Relaxed surfaces of KBC7 (Pmmm)

Miller indices refer to the conventional cell with roughly a = 5.0 Å, b = 8.8 Å, c = 5.3 Å. A slab's termination, or an adsorbate's site, needn't be the most stable one. Unless it was free, the lattice is the bulk crystal's, which may come from another functional.

A (001) slab (8 B, 56 C and 8 K atoms), relaxed in r2SCAN with the first 4 atoms held:
72
Lattice="5.0479 0 0 0 17.4854 0 0 0 26.2741" pbc="T T F"
K 0 0 13.137
K 2.524 4.371 13.137
K 0 8.743 13.137
K 2.524 13.114 13.137
K 2.524 8.685 8.036
K 0 17.417 7.953
C 0 2.913 10.443
C 2.524 2.861 10.436
C 1.27 3.596 10.427
C 3.778 3.596 10.427
C 1.269 5.029 10.427
C 3.779 5.029 10.427
C 0 5.714 10.438
C 2.524 5.764 10.444
B 0 10.152 10.444
C 2.524 11.606 10.449
C 0 11.655 10.438
C 1.269 12.34 10.431
C 3.779 12.34 10.431
C 1.27 13.773 10.43
C 3.778 13.773 10.43
C 2.524 14.509 10.439
C 1.313 0.661 10.475
C 3.735 0.661 10.475
B 0 1.412 10.473
C 2.524 1.405 10.461
B 0 7.217 10.45
C 2.524 7.219 10.498
C 1.311 7.964 10.492
C 3.737 7.964 10.492
C 1.311 9.405 10.489
C 3.737 9.405 10.489
C 2.524 10.15 10.498
C 0 14.456 10.45
B 0 15.958 10.485
C 2.524 15.964 10.465
C 1.313 16.708 10.48
C 3.735 16.708 10.48
C 1.311 0.662 15.785
C 3.737 0.662 15.785
B 0 1.409 15.83
C 2.524 1.407 15.776
C 0 2.913 15.836
C 2.524 2.863 15.825
C 1.269 3.598 15.843
C 3.779 3.598 15.843
C 1.27 5.03 15.844
C 3.778 5.03 15.844
C 0 5.713 15.824
C 2.524 5.766 15.835
B 0 7.215 15.79
C 2.524 7.222 15.809
C 1.313 7.965 15.794
C 3.735 7.965 15.794
C 1.313 9.404 15.799
C 3.735 9.404 15.799
C 2.524 10.148 15.813
B 0 10.154 15.801
C 2.524 11.603 15.838
C 0 11.656 15.831
C 1.27 12.339 15.847
C 3.778 12.339 15.847
C 1.269 13.772 15.847
C 3.779 13.772 15.847
C 0 14.456 15.837
C 2.524 14.507 15.83
B 0 15.96 15.824
C 2.524 15.962 15.776
C 1.311 16.707 15.782
C 3.737 16.707 15.782
K 2.524 17.427 18.239
K 0 8.675 18.321

A (001) slab (8 B, 56 C and 8 K atoms), relaxed in r2SCAN with the first 4 atoms held:
72
Lattice="5.0479 0 0 0 17.4854 0 0 0 26.2741" pbc="T T F"
K 0 0 13.137
K 2.524 4.371 13.137
K 0 8.743 13.137
K 2.524 13.114 13.137
K 0 0.049 7.977
K 2.524 8.783 8.047
C 0 3.015 10.448
C 2.524 2.962 10.437
C 1.27 3.699 10.43
C 3.778 3.699 10.43
C 1.269 5.131 10.431
C 3.779 5.131 10.431
C 0 5.816 10.44
B 0 7.319 10.448
C 2.524 11.707 10.447
C 0 11.757 10.439
C 1.269 12.442 10.429
C 3.779 12.442 10.429
C 1.27 13.874 10.429
C 3.778 13.874 10.429
C 0 14.558 10.446
C 2.524 14.611 10.439
C 1.313 0.763 10.48
C 3.735 0.763 10.48
B 0 1.514 10.483
C 2.524 1.507 10.464
C 2.524 5.866 10.451
C 2.524 7.321 10.503
C 1.311 8.066 10.494
C 3.737 8.066 10.494
C 1.311 9.506 10.494
C 3.737 9.506 10.494
B 0 10.254 10.451
C 2.524 10.252 10.501
B 0 16.059 10.478
C 2.524 16.065 10.464
C 1.313 16.81 10.478
C 3.735 16.81 10.478
C 1.311 0.764 15.78
C 3.737 0.764 15.78
B 0 1.511 15.824
C 2.524 1.509 15.773
C 0 3.015 15.835
C 2.524 2.964 15.827
C 1.269 3.7 15.845
C 3.779 3.7 15.845
C 1.27 5.132 15.845
C 3.778 5.132 15.845
C 0 5.815 15.828
C 2.524 5.868 15.835
B 0 7.316 15.796
C 2.524 7.323 15.81
C 1.313 8.067 15.796
C 3.735 8.067 15.796
C 1.313 9.506 15.794
C 3.735 9.506 15.794
B 0 10.256 15.791
C 2.524 10.25 15.81
C 2.524 11.705 15.837
C 0 11.758 15.826
C 1.27 12.441 15.845
C 3.778 12.441 15.845
C 1.269 13.873 15.843
C 3.779 13.873 15.843
C 0 14.558 15.834
C 2.524 14.609 15.823
B 0 16.062 15.826
C 2.524 16.063 15.771
C 1.311 16.809 15.78
C 3.737 16.809 15.78
K 2.524 0.041 18.227
K 0 8.792 18.297

A (001) slab (4 B, 28 C and 4 K atoms), relaxed in r2SCAN with the first 2 atoms held:
36
Lattice="5.0479 0 0 0 8.7427 0 0 0 26.2741" pbc="T T F"
K 0 0 13.137
K 2.524 4.371 13.137
K 2.524 4.371 7.973
C 1.314 0.714 10.424
C 3.734 0.714 10.424
B 0 1.46 10.41
C 2.524 1.453 10.446
B 0 7.282 10.41
C 2.524 7.29 10.446
C 1.314 8.028 10.424
C 3.734 8.028 10.424
C 2.524 2.913 10.473
C 0 2.964 10.453
C 1.269 3.653 10.476
C 3.779 3.653 10.476
C 1.269 5.09 10.476
C 3.779 5.09 10.476
C 0 5.779 10.453
C 2.524 5.83 10.473
C 1.313 0.72 15.789
C 3.735 0.72 15.789
B 0 1.471 15.786
C 2.524 1.464 15.807
C 2.524 2.918 15.835
C 0 2.972 15.822
C 1.27 3.655 15.843
C 3.778 3.655 15.843
C 1.27 5.087 15.843
C 3.778 5.087 15.843
C 0 5.771 15.822
C 2.524 5.824 15.835
B 0 7.272 15.786
C 2.524 7.279 15.807
C 1.313 8.023 15.789
C 3.735 8.023 15.789
K 0 0 18.273

A (131) slab (10 B, 70 C and 10 K atoms), relaxed in r2SCAN with the first 26 atoms held:
90
Lattice="7.3607 0 0 3.0248 14.068 0 0 0 26.988" pbc="T T F"
C 3.462 6.467 12.346
C 7.361 1.845 12.432
C 0.87 2.994 12.395
C 2.592 5.318 12.383
C 5.193 8.845 12.388
C 6.024 9.995 12.419
C 7.823 12.384 12.359
C 8.655 13.535 12.39
C 5.63 0.372 13.531
C 6.491 1.547 13.542
K 3.68 2.717 13.531
C 0.87 3.886 13.519
C 1.731 5.061 13.53
B 3.462 7.401 13.524
C 4.361 8.613 13.516
K 8.873 9.751 13.531
C 6.024 10.888 13.545
B 6.924 12.1 13.537
C 7.361 3.588 14.629
C 4.361 9.506 14.642
C 4.769 0.115 14.678
C 6.491 2.44 14.667
C 1.731 5.966 14.672
C 2.562 7.117 14.703
C 5.193 10.657 14.673
C 6.924 13.035 14.715
C 2.974 12.012 7.95
C 2.852 1.605 8.05
C 9.604 11.011 8.048
C 1.993 0.708 8.077
K 5.728 1.628 8.183
C 7.118 7.386 8.174
C 7.844 8.405 8.167
C 5.21 4.529 8.486
K 3.571 8.416 8.586
K 8.113 4.685 8.707
C 1.008 0.284 8.948
B 3.119 13.146 8.923
C 2.974 2.612 9.053
B 3.898 3.837 9.1
C 6.162 6.965 9.123
C 7.899 9.477 9.084
C 8.708 10.658 9.07
C 5.296 5.797 9.156
C 1.016 1.231 10.064
C 1.924 2.345 10.127
C 6.967 9.197 10.141
C 8.701 11.665 10.137
C 9.517 12.845 10.114
C 4.345 5.846 10.25
C 6.13 8.032 10.185
C 3.504 4.713 10.259
K 5.075 12.623 11.132
B 7.381 0.935 11.221
C 9.497 13.771 11.231
C 1.779 3.233 11.269
C 2.599 4.416 11.29
C 4.345 6.761 11.285
C 5.219 7.901 11.293
B 6.944 10.236 11.257
C 7.846 11.463 11.252
K 5.43 6.623 15.441
C 4.785 1.027 15.776
C 5.628 2.187 15.787
B 7.412 4.463 15.823
C 8.273 5.687 15.803
B 3.465 9.176 15.842
C 5.223 11.576 15.828
C 6.086 12.757 15.841
K 0.302 0.012 15.903
C 2.537 7.965 15.865
C 3.924 0.8 16.923
C 5.607 3.09 16.893
C 6.471 4.196 16.955
C 8.175 6.552 16.965
C 1.67 7.703 16.999
C 3.532 10.167 17.026
C 4.374 11.303 16.992
C 6.131 13.69 16.964
B 4.08 1.938 17.849
B 7.132 5.953 17.868
C 2.642 9.61 17.907
C 4.518 12.262 18.023
C 5.282 13.277 18.006
C 4.723 3.185 18.142
C 9.185 8.651 18.075
K 7.191 10.882 18.052
C 6.115 4.978 18.184
C 5.029 4.352 18.884
K 2.71 5.775 19.255

A (123) slab (14 B, 98 C and 14 K atoms), relaxed in r2SCAN with the first 48 atoms held:
126
Lattice="11.4287 0 0 -2.2288 13.1679 0 0 0 26.3149" pbc="T T F"
C 6.975 1.653 11.071
C 5.841 8.2 11.084
K 1.256 0.213 11.203
C 5.87 5.392 11.322
C 4.735 11.94 11.336
B 5.861 3.89 11.462
C 4.699 10.507 11.485
C 5.856 0.991 11.727
C 4.74 7.576 11.727
C 4.77 6.16 11.839
C 3.637 12.707 11.852
K 10.455 4.673 11.989
C 4.711 3.185 12.139
C 3.615 9.806 12.126
C 4.741 1.77 12.25
C 3.626 8.354 12.251
B 3.62 5.456 12.515
C 2.553 12.006 12.493
C 2.517 10.573 12.642
C 3.612 3.953 12.655
K 8.226 9.133 12.774
C 3.64 1.145 12.893
C 2.506 7.692 12.907
B 1.403 12.81 13.033
C 2.47 6.259 13.056
C 2.511 3.328 13.298
C 1.397 9.911 13.298
C 2.541 1.913 13.41
C 1.408 8.46 13.423
K 8.225 0.425 13.56
C 1.386 5.558 13.697
C 0.252 12.105 13.71
C 1.396 4.107 13.822
C 0.283 10.69 13.821
B 1.39 1.208 14.086
C 0.324 7.759 14.064
C 0.287 6.325 14.213
C -0.847 12.873 14.226
K 5.996 4.885 14.345
C 0.276 3.445 14.478
C -0.818 10.065 14.464
C 0.24 2.012 14.627
B -0.827 8.562 14.604
C -0.832 5.664 14.869
C -1.948 12.248 14.869
C 10.607 4.212 14.994
C 9.511 10.833 14.981
K 3.767 9.345 15.131
K 6.036 8.741 8.018
C 0.242 11.437 8.041
C 1.338 3.564 8.232
B 0.953 4.897 8.156
C -0.105 10.241 8.232
C 0.914 0.608 8.363
C 0.085 7.337 8.404
B -0.933 12.37 8.354
C -0.003 5.935 8.488
C 0.068 1.546 8.707
C 0.106 2.981 8.69
C -1.121 9.432 8.735
C -1.092 8.001 8.823
C 10.293 5.143 9.028
C 9.213 11.696 9.023
C 10.33 3.705 9.134
C 9.22 10.276 9.175
K 2.531 12.992 9.176
B 10.278 0.767 9.342
C 9.219 7.317 9.391
C 9.181 5.892 9.51
C 8.088 12.452 9.489
K 3.623 4.341 9.624
C 9.192 3.03 9.745
C 8.098 9.653 9.79
C 9.158 1.599 9.893
B 8.089 8.14 9.924
C 8.065 5.227 10.145
C 6.972 11.833 10.139
C 8.086 3.783 10.259
C 6.995 10.419 10.27
K 1.309 8.815 10.413
C 8.072 0.888 10.532
C 6.932 7.431 10.571
C 6.964 6.011 10.674
C 5.853 12.606 10.657
C 7.008 3.083 10.918
B 5.843 9.706 10.939
C 10.587 1.312 15.281
C 9.476 7.859 15.328
C 9.499 6.442 15.435
C 8.375 13.035 15.41
C 9.523 3.509 15.642
B 8.404 10.133 15.711
C 9.475 2.074 15.78
C 8.399 8.628 15.871
C 8.417 5.818 16.11
C 7.259 12.375 16.064
B 8.393 4.308 16.228
C 7.256 10.951 16.226
C 8.319 1.406 16.361
C 7.3 8.01 16.519
C 6.114 13.134 16.506
C 7.334 6.594 16.635
K 2.557 0.81 16.773
C 7.137 2.158 16.775
C 7.185 3.576 16.798
K 1.429 5.171 16.761
C 6.178 10.246 16.849
C 6.175 8.808 16.998
C 4.985 12.416 17.044
C 5.892 1.525 17.187
K 0.436 9.612 17.168
B 5.908 0.011 17.311
C 6.077 4.338 17.275
B 6.167 5.86 17.26
C 5.054 11.005 17.258
C 4.74 2.261 17.586
C 4.991 8.174 17.551
C 4.859 3.654 17.677
C 4.999 6.759 17.678
C 3.901 10.262 17.785
C 2.397 12.33 17.78
C 3.788 8.874 17.895
C 2.876 11.195 17.947
C 3.834 4.588 18.15
C 4.078 5.824 18.085
K 6.682 2.74 19.651

A (122) slab (10 B, 70 C and 10 K atoms), relaxed in r2SCAN with the first 36 atoms held:
90
Lattice="10.2535 0 0 2.7989 11.0811 0 0 0 25.6435" pbc="T T F"
C 1.243 1.986 10.927
C 7.768 7.526 10.927
C 10.866 3.249 11.075
C 7.138 8.83 11.093
K 11.653 10.14 11.274
C 3.115 0.369 11.455
C 9.641 5.949 11.473
C 2.485 1.672 11.621
C 9.01 7.213 11.62
C 7.722 9.838 11.942
B 1.249 4.284 11.971
C 4.339 0.059 12.138
C 10.866 5.639 12.157
K 5.127 6.899 12.314
C 3.115 2.657 12.49
C 9.641 8.158 12.472
C 2.531 3.96 12.687
B 9.004 9.514 12.657
C 4.969 1.044 13.008
C 11.496 6.585 13.008
C 4.339 2.348 13.174
C 10.866 7.848 13.156
K 8.854 3.658 13.355
C 3.115 4.968 13.536
C 9.641 10.548 13.553
C 6.212 0.731 13.701
C 2.485 6.271 13.702
C 4.923 3.356 14.022
B 11.502 8.883 14.052
C 4.339 4.658 14.219
C 10.866 10.239 14.237
K 2.328 0.417 14.395
C 6.842 1.676 14.553
C 3.115 7.256 14.571
B 6.206 3.032 14.738
C 2.531 8.559 14.768
C 7.44 0.656 8.008
B 4.073 6.308 8.183
C 3.172 7.364 8.245
C 7.231 1.864 8.296
K 8.226 9.46 8.417
B 8.836 0.258 8.496
C 5.842 4.421 8.489
C 12.567 10.223 8.524
C 5.322 5.723 8.629
C 3.961 8.349 8.919
C 7.729 2.961 8.991
K 11.379 5.55 8.993
C 3.405 9.674 8.99
C 7.102 4.245 9.104
C 9.61 1.318 9.409
C 5.924 6.844 9.396
C 5.279 8.129 9.547
C 8.99 2.59 9.595
C 7.734 5.257 9.887
B 4.078 10.803 9.864
K 4.858 2.369 10.042
C 0.605 1.04 10.056
C 7.153 6.552 10.057
C 9.643 3.548 10.415
C 5.919 9.132 10.395
B 9.004 4.911 10.596
C 5.341 10.439 10.585
C 5.008 5.67 15.039
C 8.684 0.088 15.117
C 4.379 6.968 15.21
C 8.04 1.347 15.277
C 6.851 4.097 15.62
C 3.099 9.556 15.613
C 6.29 5.401 15.673
C 12.735 10.846 15.796
C 5.011 8.017 15.974
B 8.665 2.401 16.164
C 4.348 9.261 16.207
C 8.073 3.8 16.285
C 7.064 6.431 16.341
B 6.446 7.811 16.471
K 9.902 8.37 16.485
C 0.395 0.755 16.587
K 2.549 4.854 16.618
C 10.029 2.019 16.76
C 8.312 6.152 16.9
C 8.809 4.858 16.96
C 5.002 10.344 16.95
C 1.715 0.563 17.118
K 5.334 1.232 17.099
C 7.215 9.064 17.128
C 6.285 9.882 17.247
C 10.395 3.192 17.374
C 10.067 4.399 17.518

A (133) slab (16 B, 112 C and 16 K atoms), relaxed in r2SCAN with the first 54 atoms held:
144
Lattice="10.2535 0 0 2.7989 15.8176 0 0 0 26.5295" pbc="T T F"
C 9.641 8.518 11.442
B 9.004 9.887 11.448
C 7.138 13.836 11.444
C 3.115 0.663 11.459
C 2.485 1.977 11.452
B 1.249 4.612 11.455
C 10.866 5.98 11.461
K 5.127 7.249 11.452
C 7.768 12.522 11.451
K 11.653 15.158 11.452
C 4.339 0.446 12.177
C 3.115 3.067 12.184
C 2.531 4.385 12.208
C 1.243 7.029 12.181
C 10.866 8.301 12.161
C 9.641 11.03 12.2
C 9.01 12.302 12.18
C 7.722 14.946 12.153
C 4.969 1.537 12.909
C 4.339 2.851 12.902
K 8.854 4.173 12.909
C 3.115 5.496 12.916
C 2.485 6.81 12.91
B 11.502 9.445 12.913
C 10.866 10.813 12.919
K 5.127 12.082 12.909
C 9.641 13.351 12.9
B 9.004 14.72 12.905
C 6.212 1.317 13.638
C 4.923 3.962 13.611
C 4.339 5.279 13.635
C 3.115 7.9 13.642
C 11.496 11.862 13.638
C 10.866 13.134 13.619
C 6.842 0.045 13.658
C 2.531 9.218 13.665
K 2.328 1.097 14.367
C 6.842 2.366 14.358
B 6.206 3.735 14.363
C 4.969 6.37 14.367
C 4.339 7.684 14.36
K 8.854 9.006 14.367
C 3.115 10.329 14.374
C 2.485 11.642 14.367
B 11.502 14.278 14.371
C 10.866 15.646 14.376
C 8.698 0.877 15.096
C 8.067 2.15 15.076
C 6.842 4.878 15.115
C 6.212 6.15 15.095
C 4.923 8.795 15.069
C 4.339 10.112 15.092
C 3.115 12.733 15.099
C 2.531 14.051 15.123
C 7.427 0.486 8.12
C 3.193 9.366 8.081
C 11.663 13.417 8.139
C 7.239 1.721 8.155
C 5.822 4.53 8.163
C 5.247 5.661 8.183
C 4.079 8.494 8.189
C 12.416 12.423 8.188
B 8.866 0.159 8.647
K 1.691 5.59 8.621
C 7.727 2.914 8.665
C 7.102 4.19 8.656
C 5.878 6.837 8.659
C 5.321 8.127 8.663
B 3.958 10.628 8.677
C 3.343 11.986 8.698
K 8.709 13.835 8.718
C 12.307 14.607 8.682
C 9.591 1.347 9.309
C 9.011 2.643 9.305
C 7.728 5.317 9.283
C 7.153 6.616 9.291
C 5.964 9.241 9.307
C 5.315 10.508 9.332
C 3.995 13.136 9.334
C 3.348 14.402 9.287
K 5.031 2.331 9.943
K 11.389 10.238 9.854
C 0.594 1.133 9.986
C 9.682 3.704 9.958
B 9.057 5.075 9.951
C 7.806 7.717 9.974
C 7.197 9.024 9.973
C 5.914 11.649 9.989
C 5.279 12.949 9.995
B 4.038 15.584 9.972
C 1.246 2.184 10.704
C 0.64 3.471 10.678
C 9.676 6.216 10.706
C 9.037 7.482 10.697
C 7.751 10.134 10.68
C 7.151 11.444 10.694
C 5.918 14.051 10.712
C 5.325 15.368 10.733
K 2.274 5.773 15.746
K 8.737 13.67 15.65
C 9.924 0.642 15.839
B 8.674 3.282 15.848
C 8.048 4.655 15.845
C 6.839 7.204 15.815
B 6.196 8.573 15.83
C 4.957 11.204 15.846
C 4.34 12.524 15.824
C 3.116 15.156 15.844
C 8.06 6.974 16.54
C 4.943 13.645 16.511
C 4.358 14.956 16.533
C 10.536 1.721 16.58
C 9.94 3.028 16.604
C 8.678 5.699 16.566
C 6.808 9.714 16.616
C 6.187 10.991 16.601
C 2.223 0.239 17.225
C 1.529 1.503 17.259
C 10.508 4.141 17.31
C 9.912 5.455 17.298
B 8.683 8.13 17.286
C 8.037 9.496 17.328
K 2.117 11.087 17.283
C 6.821 12.058 17.308
B 6.239 13.455 17.259
K 6.888 1.135 17.611
C 3.561 0.118 17.855
C 2.088 2.641 17.941
C 7.002 14.643 17.863
C 1.483 3.901 17.993
C 10.57 6.55 17.995
C 10.012 7.834 17.998
C 8.667 10.562 18.043
C 8.06 11.823 18.026
C 4.245 1.208 18.527
B 3.374 2.259 18.478
B 8.51 13.12 18.55
C 8.333 14.486 18.454
C 2.033 5.037 18.621
C 1.543 6.2 18.617
K 6.008 7.456 18.567
C 10.328 9.04 18.569
C 9.921 10.23 18.669
K 7.158 15.423 20.673

A (212) slab (12 B, 84 C and 12 K atoms), relaxed in r2SCAN with the first 40 atoms held:
108
Lattice="7.3607 0 0 3.4618 17.8672 0 0 0 26.3349" pbc="T T F"
C 5.63 2.475 11.364
C 7.361 11.461 11.375
C 8.26 16.605 11.481
C 6.461 7.657 11.551
K 3.68 12.834 11.664
C 4.798 0.144 11.776
C 6.461 9.063 11.847
C 5.63 5.326 11.963
C 7.361 14.207 11.952
C 5.63 6.752 12.263
B 7.361 15.678 12.261
C 4.769 3.01 12.411
C 6.491 11.942 12.419
K 1.949 8.178 12.563
C 4.769 4.415 12.706
C 6.491 13.347 12.715
B 3.899 0.678 12.864
C 5.63 9.605 12.862
C 3.899 2.15 13.173
C 5.63 11.031 13.162
C 4.798 7.294 13.278
C 6.461 16.212 13.349
K 7.579 3.523 13.461
C 4.798 8.7 13.574
C 6.461 17.619 13.645
C 3.899 4.895 13.75
C 5.63 13.882 13.761
B 3.899 6.367 14.059
C 5.63 15.307 14.06
C 3.029 2.63 14.217
C 4.769 11.566 14.208
K 9.31 16.734 14.36
C 3.029 4.035 14.512
C 4.769 12.971 14.503
C 2.168 0.294 14.66
B 3.899 9.234 14.661
C 2.168 1.719 14.96
C 3.899 10.706 14.971
C 2.999 6.901 15.147
C 4.798 15.85 15.076
C 4.436 17.394 8.037
C 0.976 0.745 8.26
K 6.071 13.246 8.272
K 5.723 9.223 8.449
C 3.043 8.684 8.476
C 3.625 11.409 8.499
C 3.681 14.774 8.641
C 2.865 10.063 8.664
B 3.615 16.264 8.673
C 2.099 6.208 8.859
C 2.14 7.615 8.939
K 3.924 3.953 8.952
C 2.729 12.431 9.019
C 1.13 3.82 9.189
C 2.766 13.93 9.238
B 7.473 1.489 9.278
C 1.192 5.248 9.366
C 9.024 10.411 9.38
C 8.965 11.787 9.624
C 7.519 2.961 9.704
C 9.982 16.931 9.733
C 8.358 8.089 9.772
C 6.511 0.486 10.02
C 8.22 9.469 9.978
C 9.14 14.578 10.195
C 7.462 5.677 10.289
B 7.413 7.145 10.484
C 9.136 16.028 10.46
C 8.156 12.345 10.619
C 6.527 3.394 10.686
K 5.492 17.475 10.749
C 8.219 13.736 10.918
C 5.656 1.033 11.042
C 6.54 4.797 10.967
B 7.31 10.003 11.056
K 7.675 11.836 15.06
C 3.021 8.3 15.436
C 4.805 17.246 15.389
C 3.883 13.453 15.535
C 2.151 4.59 15.554
C 2.142 6.029 15.877
B 3.879 14.912 15.867
C 1.26 2.26 15.95
C 3.068 11.202 15.995
C 1.253 3.669 16.215
K 5.734 7.472 16.259
C 3.01 12.588 16.263
C 2.268 8.884 16.452
B 3.866 17.787 16.459
C 0.34 1.42 16.662
C 2.284 10.285 16.722
C 8.634 6.694 16.94
C 10.208 15.39 16.912
C 7.594 4.158 17.157
C 8.662 8.11 17.21
C 9.353 13.072 17.211
C 10.22 16.792 17.167
B 7.919 5.546 17.356
C 9.25 14.486 17.398
C 6.671 2.025 17.505
C 8.605 10.766 17.635
C 6.528 3.405 17.713
B 8.049 9.35 17.721
C 8.409 12.135 17.808
K 3.739 2.937 17.874
C 9.456 17.678 17.875
C 5.785 1.033 18.087
K 6.477 14.292 18.07
